Relaxed structures: Pmmn RuB2(001) on P6/mmm La10Si8O3(10-10)

4 cells of RuB2(001) on 1 of La10Si8O3(10-10), with [010] along [0001]; the film is strained by +0.4% and −4.4% in the plane and +0.9% along its normal. The learned potential PET-MAD placed the film on the substrate, for up to three pairs of terminations. DFT then relaxed up to 6 Å on each side of the interface, with the rest of the substrate held and the rest of the film rigid, and the same atoms of each slab alone.

The interface (48 B, 20 La, 6 O, 24 Ru and 16 Si atoms), relaxed in r2SCAN+rVV10:
114
Lattice="4.6626 0 0 0 10.943 0 0 0 43.2" pbc="T T F"
La 2.332 5.473 6.772
Si 2.328 2.28 6.891
Si 2.33 8.652 6.885
La 4.662 0.001 6.998
O 4.656 5.468 7.349
La 0.002 3.479 8.82
La 4.662 7.466 8.826
Si 2.332 1.182 8.947
Si 2.33 9.749 8.94
Si 2.326 5.471 10.023
La 4.662 10.942 10.876
O 0 2.736 11.632
La 2.331 2.736 11.632
O 0 8.207 11.632
La 2.331 8.207 11.632
La 0 5.471 12.389
Si 2.331 0 13.212
Si 2.331 4.281 14.309
Si 2.331 6.662 14.309
La 0 2.023 14.38
La 0 8.92 14.38
O 0 0 16.371
La 2.331 0 16.371
Si 2.331 3.091 16.371
La 0 5.471 16.371
Si 2.331 7.852 16.371
La 0 2.023 18.362
Si 2.331 4.281 18.433
Si 2.331 6.662 18.433
La 0 8.92 18.362
Si 2.331 0.003 19.504
La 0 5.46 20.255
O 4.662 2.767 20.829
O 4.662 8.224 20.831
La 2.331 2.861 21.183
La 2.331 8.061 21.184
La 4.662 10.924 21.811
Si 2.33 5.464 23.123
Si 2.33 1.235 23.629
Si 2.33 9.687 23.631
La 4.661 3.449 23.923
La 4.661 7.478 23.926
Ru 2.33 5.462 25.632
Ru 2.33 2.674 25.743
Ru 2.33 8.251 25.744
Ru 2.33 10.934 25.737
B 0.833 1.35 26.503
B 3.826 1.35 26.503
B 0.856 4.09 26.469
B 3.804 4.09 26.469
B 0.856 6.834 26.47
B 3.804 6.834 26.47
B 0.833 9.575 26.503
B 3.826 9.575 26.503
B 1.426 5.462 27.604
B 3.234 5.462 27.604
B 1.425 2.73 27.659
B 3.234 2.73 27.659
B 1.425 8.194 27.66
B 3.234 8.194 27.66
B 1.434 10.934 27.677
B 3.225 10.934 27.676
Ru 4.661 1.359 28.547
Ru 4.661 4.102 28.53
Ru 4.661 6.823 28.53
Ru 4.661 9.566 28.547
Ru 2.33 2.727 29.735
Ru 2.33 5.462 29.721
Ru 2.33 8.197 29.735
Ru 2.33 10.934 29.746
B 0.894 1.353 30.588
B 3.765 1.364 30.587
B 0.894 4.089 30.588
B 3.765 4.1 30.587
B 0.894 6.824 30.588
B 3.765 6.836 30.587
B 0.894 9.56 30.588
B 3.765 9.572 30.587
B 1.433 2.733 31.722
B 3.228 2.718 31.721
B 1.433 5.469 31.722
B 3.228 5.454 31.721
B 1.433 8.205 31.722
B 3.228 8.19 31.721
B 1.433 10.941 31.722
B 3.228 10.925 31.721
Ru 4.66 1.357 32.574
Ru 4.66 4.093 32.574
Ru 4.66 6.829 32.574
Ru 4.66 9.564 32.574
Ru 2.332 2.731 33.765
Ru 2.332 5.466 33.765
Ru 2.332 8.202 33.765
Ru 2.332 10.938 33.765
B 0.915 1.362 34.642
B 3.746 1.363 34.643
B 0.915 4.098 34.642
B 3.746 4.098 34.643
B 0.915 6.833 34.642
B 3.746 6.834 34.643
B 0.915 9.569 34.642
B 3.746 9.57 34.643
B 1.492 2.728 35.817
B 3.169 2.729 35.822
B 1.492 5.464 35.817
B 3.169 5.465 35.822
B 1.492 8.2 35.817
B 3.169 8.2 35.822
B 1.492 10.936 35.817
B 3.169 10.936 35.822
Ru 4.662 1.362 36.496
Ru 4.662 4.098 36.496
Ru 4.662 6.834 36.496
Ru 4.662 9.57 36.496

The slab of P6/mmm La10Si8O3(10-10) alone (20 La, 6 O and 16 Si atoms), relaxed in r2SCAN+rVV10:
42
Lattice="4.6626 0 0 0 10.943 0 0 0 30.24" pbc="T T F"
La 2.332 5.473 6.623
Si 2.328 2.28 6.742
Si 2.33 8.652 6.736
La 4.662 0.001 6.849
O 4.656 5.468 7.2
La 0.002 3.479 8.671
La 4.662 7.466 8.677
Si 2.332 1.182 8.798
Si 2.33 9.749 8.792
Si 2.326 5.471 9.874
La 4.662 10.942 10.727
O 0 2.736 11.484
La 2.331 2.736 11.484
O 0 8.207 11.484
La 2.331 8.207 11.484
La 0 5.471 12.241
Si 2.331 0 13.063
La 0 2.023 14.231
Si 2.331 4.281 14.16
Si 2.331 6.662 14.16
La 0 8.92 14.231
O 0 0 16.222
La 2.331 0 16.222
Si 2.331 3.091 16.222
La 0 5.471 16.222
Si 2.331 7.852 16.222
La 0 2.023 18.213
La 0 8.92 18.213
Si 2.331 4.281 18.284
Si 2.331 6.662 18.284
Si 2.331 10.941 19.376
La 0 5.47 20.275
La 2.332 2.703 20.986
La 2.332 8.236 20.988
O 0 3.031 21.227
O 0 7.907 21.23
La 0 0 21.888
Si 2.331 5.468 22.811
Si 2.332 1.176 23.611
La 0.001 3.407 23.645
La 0.001 7.533 23.647
Si 2.331 9.761 23.616

The strained slab of Pmmn RuB2(001) alone (48 B and 24 Ru atoms), relaxed in r2SCAN+rVV10:
72
Lattice="4.6626 0 0 0 10.943 0 0 0 24" pbc="T T F"
Ru 2.329 2.72 6.638
Ru 2.329 5.456 6.638
Ru 2.329 8.191 6.638
Ru 2.329 10.927 6.638
B 0.844 1.351 7.321
B 3.813 1.351 7.32
B 0.844 4.087 7.321
B 3.813 4.087 7.32
B 0.844 6.823 7.321
B 3.813 6.823 7.32
B 0.844 9.559 7.321
B 3.813 9.559 7.32
B 1.414 2.719 8.501
B 3.243 2.719 8.501
B 1.414 5.455 8.501
B 3.243 5.455 8.501
B 1.414 8.191 8.501
B 3.243 8.191 8.501
B 1.414 10.926 8.501
B 3.243 10.927 8.501
Ru 4.66 1.352 9.376
Ru 4.66 4.088 9.376
Ru 4.66 6.824 9.376
Ru 4.66 9.559 9.376
Ru 2.328 2.717 10.572
Ru 2.328 5.453 10.572
Ru 2.328 8.188 10.572
Ru 2.328 10.924 10.572
B 0.893 1.344 11.434
B 3.764 1.355 11.433
B 0.893 4.08 11.434
B 3.764 4.091 11.433
B 0.893 6.815 11.434
B 3.764 6.827 11.433
B 0.893 9.551 11.434
B 3.764 9.563 11.433
B 1.432 2.724 12.568
B 3.227 2.709 12.567
B 3.227 5.445 12.567
B 1.432 5.46 12.568
B 1.432 8.196 12.568
B 3.227 8.181 12.567
B 1.432 10.931 12.568
B 3.227 10.916 12.567
Ru 4.659 1.348 13.419
Ru 4.659 4.084 13.419
Ru 4.659 6.82 13.419
Ru 4.659 9.555 13.419
Ru 2.331 2.722 14.611
Ru 2.331 5.457 14.611
Ru 2.331 8.193 14.611
Ru 2.331 10.929 14.611
B 0.914 1.353 15.488
B 3.745 1.354 15.488
B 0.914 4.088 15.488
B 3.745 4.089 15.488
B 0.914 6.824 15.488
B 3.745 6.825 15.488
B 0.914 9.56 15.488
B 3.745 9.561 15.488
B 1.491 2.72 16.663
B 3.167 2.72 16.667
B 1.491 5.455 16.663
B 3.167 5.456 16.667
B 1.491 8.191 16.663
B 3.167 8.191 16.667
B 1.491 10.927 16.663
B 3.167 10.927 16.667
Ru 4.66 1.353 17.342
Ru 4.66 4.089 17.342
Ru 4.66 6.825 17.342
Ru 4.66 9.561 17.342

The interface (48 B, 20 La, 6 O, 24 Ru and 16 Si atoms), relaxed in r2SCAN+rVV10:
114
Lattice="4.6626 0 0 0 10.943 0 0 0 43.2" pbc="T T F"
Si 2.324 1.174 6.636
Si 2.327 9.74 6.617
La 4.66 3.403 6.687
La 0.006 7.531 6.673
Si 2.32 5.46 7.527
La 4.659 10.933 8.309
O 4.659 2.969 9.028
O 0 7.975 9.014
La 2.324 2.675 9.309
La 2.329 8.261 9.305
La 4.661 5.471 9.987
Si 2.323 10.94 10.861
La 0 2.023 12.024
Si 2.331 4.281 11.953
Si 2.331 6.662 11.953
La 0 8.92 12.024
O 0 0 14.015
La 2.331 0 14.015
Si 2.331 3.091 14.015
La 0 5.471 14.015
Si 2.331 7.852 14.015
La 0 2.023 16.006
La 0 8.92 16.006
Si 2.331 4.281 16.077
Si 2.331 6.662 16.077
Si 2.331 0 17.174
La 0 5.471 17.996
O 0 2.736 18.753
La 2.331 2.736 18.753
O 0 8.207 18.753
La 2.331 8.207 18.753
La 0.002 10.939 19.598
Si 2.329 5.468 20.145
Si 2.333 1.192 21.545
La 4.66 3.453 21.48
La 4.66 7.47 21.485
Si 2.333 9.737 21.544
O 4.651 5.458 22.636
La 2.316 5.45 23.344
Si 2.338 2.367 23.684
Si 2.337 8.531 23.668
La 0.02 10.922 23.834
Ru 2.361 1.344 25.835
Ru 2.363 3.991 25.828
Ru 2.363 6.869 25.832
Ru 2.361 9.516 25.834
B 0.895 5.427 26.549
B 0.859 2.67 26.599
B 3.864 2.669 26.602
B 3.83 5.427 26.551
B 0.86 8.188 26.599
B 3.864 8.19 26.602
B 0.892 10.9 26.588
B 3.831 10.9 26.59
B 1.454 4.06 27.744
B 3.273 4.06 27.746
B 1.453 6.795 27.744
B 3.274 6.795 27.746
B 1.458 1.321 27.765
B 3.266 1.321 27.766
B 1.459 9.536 27.765
B 3.266 9.536 27.766
Ru 0.032 2.701 28.649
Ru 0.033 5.428 28.619
Ru 0.032 8.156 28.648
Ru 0.032 10.9 28.653
Ru 2.363 1.324 29.845
Ru 2.363 4.058 29.836
Ru 2.363 6.797 29.836
Ru 2.363 9.531 29.845
B 0.928 2.686 30.694
B 3.798 2.698 30.694
B 0.928 5.422 30.694
B 3.798 5.434 30.694
B 0.928 8.158 30.694
B 3.798 8.169 30.694
B 0.928 10.893 30.694
B 3.798 10.905 30.694
B 1.466 1.331 31.828
B 3.261 1.316 31.827
B 1.466 4.067 31.828
B 3.261 4.052 31.827
B 1.466 6.802 31.828
B 3.261 6.787 31.827
B 1.466 9.538 31.828
B 3.261 9.523 31.827
Ru 0.031 2.691 32.68
Ru 0.031 5.426 32.68
Ru 0.031 8.162 32.68
Ru 0.031 10.898 32.68
Ru 2.365 1.328 33.871
Ru 2.365 4.064 33.871
Ru 2.365 6.8 33.871
Ru 2.365 9.536 33.871
B 0.949 2.695 34.749
B 3.78 2.696 34.749
B 0.949 5.431 34.749
B 3.78 5.432 34.749
B 0.949 8.167 34.749
B 3.78 8.168 34.749
B 0.949 10.902 34.749
B 3.78 10.903 34.749
B 1.526 1.326 35.923
B 3.202 1.327 35.928
B 1.526 4.062 35.923
B 3.202 4.062 35.928
B 1.526 6.798 35.923
B 3.202 6.798 35.928
B 1.526 9.533 35.923
B 3.202 9.534 35.928
Ru 0.033 2.696 36.602
Ru 0.033 5.431 36.602
Ru 0.033 8.167 36.602
Ru 0.033 10.903 36.602

The slab of P6/mmm La10Si8O3(10-10) alone (20 La, 6 O and 16 Si atoms), relaxed in r2SCAN+rVV10:
42
Lattice="4.6626 0 0 0 10.943 0 0 0 30.24" pbc="T T F"
Si 2.324 1.174 6.635
Si 2.327 9.74 6.617
La 4.66 3.403 6.686
La 0.006 7.531 6.673
Si 2.32 5.46 7.527
La 4.659 10.933 8.309
O 4.659 2.969 9.027
O 0 7.975 9.014
La 2.324 2.675 9.309
La 2.329 8.261 9.305
La 4.661 5.471 9.986
Si 2.323 10.94 10.86
La 0 2.023 12.024
Si 2.331 4.281 11.952
Si 2.331 6.662 11.952
La 0 8.92 12.024
O 0 0 14.014
La 2.331 0 14.014
Si 2.331 3.091 14.014
La 0 5.471 14.014
Si 2.331 7.852 14.014
La 0 2.023 16.005
La 0 8.92 16.005
Si 2.331 4.281 16.076
Si 2.331 6.662 16.076
Si 2.331 0 17.173
La 0 5.471 17.996
O 0 2.736 18.753
La 2.331 2.736 18.753
O 0 8.207 18.753
La 2.331 8.207 18.753
La 0 -0.001 19.504
Si 2.333 5.471 20.322
Si 2.331 1.185 21.437
Si 2.331 9.755 21.437
La 0 3.48 21.582
La 0 7.462 21.581
O 0.003 5.47 23.025
La 0.001 10.942 23.434
Si 2.332 2.326 23.48
Si 2.332 8.615 23.48
La 2.332 5.47 23.655
